Relaxed structures: Ce(001) on YF3(001) (β-YF3 structure)

The metal film is strained to fit the substrate, and the learned potential PET-MAD placed it. DFT then relaxed the substrate's upper half and the film's two nearest planes, with the rest of the film rigid.

The strained film alone (36 Ce atoms), relaxed in r2SCAN+rVV10:
36
Lattice="6.3644 6.8384 0 -6.3644 6.8384 0 0 0 28.9237" pbc="T T F"
Ce -3.182 4.531 15.685
Ce -0.38 6.927 15.898
Ce 3.346 7.102 15.926
Ce -0.831 11.066 15.916
Ce -0.725 3.039 16.002
Ce 1.732 4.282 16.004
Ce -2.926 7.969 16.132
Ce -6.274 6.855 16.221
Ce 1.545 9.334 16.3
Ce 3.814 4.399 17.997
Ce -0.852 5.327 18.077
Ce 1.556 6.897 18.521
Ce 1.243 2.566 18.599
Ce -3.018 7.028 18.596
Ce -0.675 9.123 18.636
Ce 3.758 9.49 18.607
Ce 1.38 11.499 18.594
Ce 5.666 7.012 18.711
Ce -0.721 2.379 21.037
Ce -2.842 4.659 21.037
Ce 1.4 4.659 21.037
Ce -4.964 6.938 21.037
Ce -0.721 6.938 21.037
Ce 3.522 6.938 21.037
Ce -2.842 9.218 21.037
Ce 1.4 9.218 21.037
Ce -0.721 11.497 21.037
Ce 1.4 2.379 23.347
Ce -0.721 4.659 23.347
Ce 3.522 4.659 23.347
Ce -2.842 6.938 23.347
Ce 1.4 6.938 23.347
Ce 5.643 6.938 23.347
Ce -0.721 9.218 23.347
Ce 3.522 9.218 23.347
Ce 1.4 11.497 23.347

The substrate's slab alone (48 F and 16 Y atoms), relaxed in r2SCAN+rVV10:
64
Lattice="6.3644 6.8384 0 -6.3644 6.8384 0 0 0 28.9237" pbc="T T F"
F 2.521 3.185 5.501
F -3.842 7.071 5.5
F 2.522 7.071 5.5
F 2.521 10.023 5.501
F 0.271 5.128 6.167
F 0.271 11.967 6.167
Y -2.383 8.547 6.3
Y 3.981 8.547 6.3
Y -3.988 5.128 6.665
Y 2.376 5.128 6.665
F -0.283 1.709 6.825
F -0.283 8.548 6.825
F -2.026 3.858 6.897
F -2.026 6.398 6.897
F 4.338 6.398 6.897
F -2.026 10.697 6.897
F 1.156 3.779 8.04
F -5.208 6.478 8.039
F 1.156 6.478 8.039
F 1.156 10.618 8.04
Y -0.738 5.129 8.245
F -3.347 8.548 8.199
F 3.018 8.548 8.199
Y -0.738 11.967 8.245
Y 0.832 1.71 8.853
Y 0.832 8.548 8.853
F -3.043 5.129 8.955
F 3.321 5.129 8.955
F -1.056 2.987 9.094
F -1.056 7.271 9.094
F 5.308 7.271 9.094
F -1.056 9.825 9.094
F 2.146 2.99 10.251
F -4.218 7.268 10.251
F 2.146 7.268 10.251
F 2.146 9.828 10.251
F 0.238 5.129 10.382
F 0.238 11.967 10.382
Y -2.376 8.548 10.508
Y 3.988 8.548 10.508
F -0.163 1.709 11.141
Y -3.9 5.129 11.101
Y 2.464 5.129 11.101
F -0.163 8.548 11.141
F -1.998 3.786 11.297
F -1.998 6.471 11.297
F 4.366 6.471 11.297
F -1.998 10.625 11.297
F 1.178 3.856 12.462
F -5.187 6.401 12.461
F 1.178 6.401 12.461
F -3.46 8.548 12.525
F 2.905 8.548 12.525
F 1.178 10.694 12.462
Y -0.783 5.128 12.679
Y -0.783 11.967 12.679
Y 0.797 1.709 13.042
Y 0.797 8.548 13.042
F -2.886 5.129 13.181
F 3.479 5.129 13.181
F -0.657 3.185 13.842
F -0.657 7.071 13.842
F 5.708 7.071 13.842
F -0.657 10.024 13.842

The strained film alone (36 Ce atoms), relaxed in r2SCAN+rVV10:
36
Lattice="6.3644 6.8384 0 -6.3644 6.8384 0 0 0 28.9237" pbc="T T F"
Ce 0.141 2.176 15.694
Ce -1.98 4.455 15.693
Ce 2.263 4.452 15.693
Ce -4.104 6.735 15.692
Ce 0.139 6.73 15.692
Ce 4.384 6.736 15.692
Ce -1.979 9.021 15.694
Ce 2.262 9.02 15.691
Ce 0.141 11.285 15.699
Ce -1.988 2.174 18.106
Ce -4.108 4.453 18.11
Ce 0.134 4.452 18.115
Ce -6.232 6.732 18.108
Ce -1.989 6.733 18.101
Ce 2.253 6.732 18.092
Ce -4.109 9.011 18.104
Ce 0.134 9.009 18.116
Ce -1.988 11.292 18.116
Ce 0.149 2.173 20.581
Ce -1.972 4.453 20.581
Ce 2.271 4.453 20.581
Ce -4.094 6.732 20.581
Ce 0.149 6.732 20.581
Ce 4.392 6.732 20.581
Ce -1.972 9.012 20.581
Ce 2.271 9.012 20.581
Ce 0.149 11.291 20.581
Ce -1.972 2.173 22.891
Ce -4.094 4.453 22.891
Ce 0.149 4.453 22.891
Ce -6.215 6.732 22.891
Ce -1.972 6.732 22.891
Ce 2.271 6.732 22.891
Ce -4.094 9.012 22.891
Ce 0.149 9.012 22.891
Ce -1.972 11.291 22.891
